Relaxed structures: P212121 GeF2(011) on F-43m CdTe(110)

2 cells of GeF2(011) on 3 of CdTe(110), with [100] along [1-10]; the film is strained by +4.7% and +3.7% in the plane and −2.7% along its normal. The learned potential PET-MAD placed the film on the substrate, for up to three pairs of terminations. DFT then relaxed up to 6 Å on each side of the interface, with the rest of the substrate held and the rest of the film rigid, and the same atoms of each slab alone.

The interface (30 Cd, 80 F, 40 Ge and 30 Te atoms), relaxed in r2SCAN+rVV10:
180
Lattice="4.6152 0 0 0 19.5807 0 0 0 57.6" pbc="T T F"
Te 4.613 5.041 7.278
Te 4.613 11.568 7.278
Te 4.613 18.095 7.278
Cd 2.304 3.733 8.084
Cd 2.304 10.26 8.084
Cd 2.304 16.787 8.084
Cd 4.614 6.459 9.698
Cd 4.614 12.986 9.698
Cd 4.614 19.512 9.698
Te 2.305 1.579 9.826
Te 2.305 8.105 9.826
Te 2.305 14.632 9.826
Cd 2.308 3.264 12.088
Te 0 4.895 12.088
Cd 2.308 9.79 12.088
Te 0 11.422 12.088
Cd 2.308 16.317 12.088
Te 0 17.949 12.088
Cd 0 0 14.396
Te 2.308 1.632 14.396
Cd 0 6.527 14.396
Te 2.308 8.159 14.396
Cd 0 13.054 14.396
Te 2.308 14.686 14.396
Cd 2.308 3.264 16.704
Te 0 4.895 16.704
Cd 2.308 9.79 16.704
Te 0 11.422 16.704
Cd 2.308 16.317 16.704
Te 0 17.949 16.704
Cd 0 0 19.011
Te 2.308 1.632 19.011
Cd 0 6.527 19.011
Te 2.308 8.159 19.011
Cd 0 13.054 19.011
Te 2.308 14.686 19.011
Cd 2.308 3.264 21.319
Te 0 4.895 21.319
Cd 2.308 9.79 21.319
Te 0 11.422 21.319
Cd 2.308 16.317 21.319
Te 0 17.949 21.319
Cd 0 0 23.627
Te 2.308 1.632 23.627
Cd 0 6.527 23.627
Te 2.308 8.159 23.627
Cd 0 13.054 23.627
Te 2.308 14.686 23.627
Cd 2.332 3.3 25.918
Te 0.049 11.421 25.927
Te 4.549 17.837 25.863
Te 0.03 4.926 25.955
Cd 2.37 9.779 25.96
Cd 2.236 16.167 26.052
Cd 4.568 0.417 27.555
Cd 0.157 6.926 27.905
Cd 4.476 13.285 28.019
Te 2.252 1.784 28.285
Te 2.466 8.381 28.387
Te 2.176 14.789 28.474
F 4.247 11.795 30.01
F 0.434 6.087 30.188
Ge 4.332 10.078 30.666
Ge 4.269 0.219 30.897
F 0.305 16.895 30.925
F 3.254 4.552 31.318
F 3.438 1.782 31.427
F 2.659 10.245 31.454
Ge 2.097 13.502 31.572
F 3.764 14.377 31.553
Ge 1.812 3.387 31.656
Ge 4.219 6.311 31.789
F 3.103 18.846 31.944
F 0.811 0.552 32.475
F 0.368 10.758 32.518
F 1.448 15.104 32.538
Ge 4.412 16.22 32.48
F 0.908 5.214 32.567
F 1.181 8.252 32.869
F 2.565 12.817 33.288
F 2.377 3.151 33.402
Ge 1.75 9.845 33.509
F 1.317 17.729 33.498
Ge 1.983 19.385 33.83
Ge 4.11 3.173 34.74
Ge 4.119 12.937 34.73
F 0.192 9.779 35.047
F 0.267 0.036 35.06
F 3.401 4.849 35.141
F 3.32 14.611 35.109
F 3.31 7.474 35.581
F 3.329 17.285 35.606
F 2.916 2.293 35.833
Ge 1.941 6.289 35.772
F 2.916 12.084 35.833
Ge 1.941 16.08 35.772
F 0.608 3.567 36.691
F 0.608 13.357 36.691
Ge 4.237 9.363 36.78
Ge 4.237 19.154 36.78
F 1.048 8.227 36.992
F 1.048 18.017 36.992
F 1.005 1.095 37.446
F 1.005 10.885 37.446
F 2.564 5.777 37.469
F 2.564 15.567 37.469
Ge 1.852 2.756 37.799
Ge 1.852 12.546 37.799
Ge 4.149 5.976 38.901
Ge 4.149 15.766 38.901
F 0.27 2.909 39.256
F 3.337 7.642 39.278
F 0.27 12.699 39.256
F 3.337 17.432 39.278
F 3.338 0.486 39.702
F 3.338 10.277 39.702
Ge 1.941 9.135 39.942
Ge 1.941 18.925 39.942
F 2.916 5.139 40.003
F 2.916 14.929 40.003
Ge 4.237 2.418 40.95
F 0.608 6.412 40.861
Ge 4.237 12.209 40.95
F 0.608 16.203 40.861
F 1.048 1.282 41.163
F 1.048 11.072 41.163
F 1.005 3.94 41.616
F 2.564 8.622 41.639
F 1.005 13.731 41.616
F 2.564 18.413 41.639
Ge 1.852 5.602 41.969
Ge 1.852 15.392 41.969
Ge 4.149 8.821 43.072
Ge 4.149 18.612 43.072
F 3.337 0.697 43.448
F 0.27 5.755 43.426
F 3.337 10.488 43.448
F 0.27 15.545 43.426
F 3.338 3.332 43.872
F 3.338 13.122 43.872
Ge 1.941 2.19 44.112
Ge 1.941 11.981 44.112
F 2.916 7.985 44.173
F 2.916 17.775 44.173
F 0.608 9.258 45.031
F 0.608 19.048 45.031
Ge 4.237 5.264 45.12
Ge 4.237 15.055 45.12
F 1.048 4.128 45.333
F 1.048 13.918 45.333
F 2.587 1.738 45.828
F 1.002 6.779 45.821
F 2.587 11.528 45.828
F 1.002 16.57 45.821
Ge 1.803 8.435 46.164
Ge 1.803 18.226 46.164
Ge 4.245 1.95 47.23
Ge 4.245 11.74 47.23
F 3.55 3.586 47.554
F 3.55 13.376 47.554
F 0.191 8.61 47.673
F 0.191 18.401 47.673
F 3.371 6.446 48.183
F 3.371 16.236 48.183
F 2.991 1.15 48.493
Ge 1.912 5.157 48.523
F 2.991 10.94 48.493
Ge 1.912 14.948 48.523
F 0.773 2.442 49.2
F 0.773 12.233 49.2
Ge 4.162 7.953 49.299
Ge 4.162 17.744 49.299
F 1.064 6.875 49.483
F 1.064 16.666 49.483
F 1.131 0.002 50.054
F 2.66 4.72 50.058
F 1.131 9.792 50.054
F 2.66 14.511 50.058
Ge 2.047 1.564 50.206
Ge 2.047 11.355 50.206

The strained slab of P212121 GeF2(011) alone (80 F and 40 Ge atoms), relaxed in r2SCAN+rVV10:
120
Lattice="4.6152 0 0 0 19.5807 0 0 0 33.6" pbc="T T F"
Ge 4.324 0.278 7.101
Ge 4.33 10.075 7.096
F 0.321 6.946 7.237
F 0.318 16.737 7.242
F 3.442 1.851 7.292
F 3.451 11.65 7.285
F 3.395 4.74 7.793
F 3.396 14.528 7.799
Ge 1.874 3.689 7.984
Ge 1.873 13.479 7.99
F 3.047 9.204 8.109
F 3.038 18.991 8.113
F 0.658 0.671 8.814
Ge 4.231 6.485 8.785
F 0.66 10.467 8.81
Ge 4.229 16.274 8.788
F 1.09 5.215 9.087
F 1.087 15.003 9.091
F 2.502 3.052 9.623
F 2.501 12.844 9.628
F 1.245 8.026 9.723
F 1.241 17.811 9.728
Ge 1.929 9.677 10.042
Ge 1.926 19.461 10.047
Ge 4.134 3.18 11.084
Ge 4.133 12.971 11.085
F 0.268 0.083 11.425
F 0.273 9.873 11.426
F 3.368 4.85 11.451
F 3.368 14.641 11.45
F 3.339 7.521 11.957
F 3.341 17.309 11.959
Ge 1.953 6.329 12.128
Ge 1.953 16.119 12.128
F 2.928 2.333 12.189
F 2.928 12.123 12.189
F 0.62 3.606 13.048
F 0.62 13.396 13.048
Ge 4.249 9.403 13.136
Ge 4.249 19.193 13.136
F 1.059 8.266 13.349
F 1.059 18.057 13.349
F 1.017 1.134 13.802
F 2.575 5.816 13.825
F 1.017 10.924 13.802
F 2.575 15.607 13.825
Ge 1.864 2.795 14.155
Ge 1.864 12.586 14.155
Ge 4.161 6.015 15.258
Ge 4.161 15.806 15.258
F 0.281 2.949 15.613
F 3.348 7.682 15.635
F 0.281 12.739 15.613
F 3.348 17.472 15.635
F 3.349 0.526 16.058
F 3.349 10.316 16.058
Ge 1.953 9.175 16.299
Ge 1.953 18.965 16.299
F 2.928 5.178 16.36
F 2.928 14.969 16.36
F 0.62 6.452 17.218
F 0.62 16.242 17.218
Ge 4.249 2.458 17.306
Ge 4.249 12.249 17.306
F 1.059 1.322 17.519
F 1.059 11.112 17.519
F 1.017 3.98 17.972
F 2.575 8.662 17.996
F 1.017 13.77 17.972
F 2.575 18.452 17.996
Ge 1.864 5.641 18.326
Ge 1.864 15.432 18.326
Ge 4.161 8.861 19.428
Ge 4.161 18.651 19.428
F 3.348 0.737 19.805
F 0.281 5.794 19.783
F 3.348 10.527 19.805
F 0.281 15.585 19.783
F 3.349 3.372 20.228
F 3.349 13.162 20.228
Ge 1.953 2.23 20.469
F 2.928 8.024 20.53
Ge 1.953 12.02 20.469
F 2.928 17.815 20.53
F 0.62 9.298 21.388
F 0.62 19.088 21.388
Ge 4.249 5.304 21.477
Ge 4.249 15.094 21.477
F 1.059 4.167 21.689
F 1.059 13.958 21.689
F 2.598 1.777 22.185
F 1.014 6.819 22.178
F 2.598 11.568 22.185
F 1.014 16.609 22.178
Ge 1.815 8.475 22.52
Ge 1.815 18.265 22.52
Ge 4.257 1.99 23.587
Ge 4.257 11.78 23.587
F 3.561 3.626 23.91
F 3.561 13.416 23.91
F 0.203 8.65 24.029
F 0.203 18.44 24.029
F 3.382 6.486 24.539
F 3.382 16.276 24.539
F 3.002 1.189 24.85
F 3.002 10.98 24.85
Ge 1.924 5.197 24.879
Ge 1.924 14.987 24.879
F 0.784 2.482 25.557
F 0.784 12.272 25.557
Ge 4.174 7.993 25.655
Ge 4.174 17.783 25.655
F 1.076 6.915 25.839
F 1.076 16.705 25.839
F 1.142 0.042 26.411
F 2.672 4.76 26.415
F 1.142 9.832 26.411
F 2.672 14.55 26.415
Ge 2.058 1.604 26.563
Ge 2.058 11.394 26.563
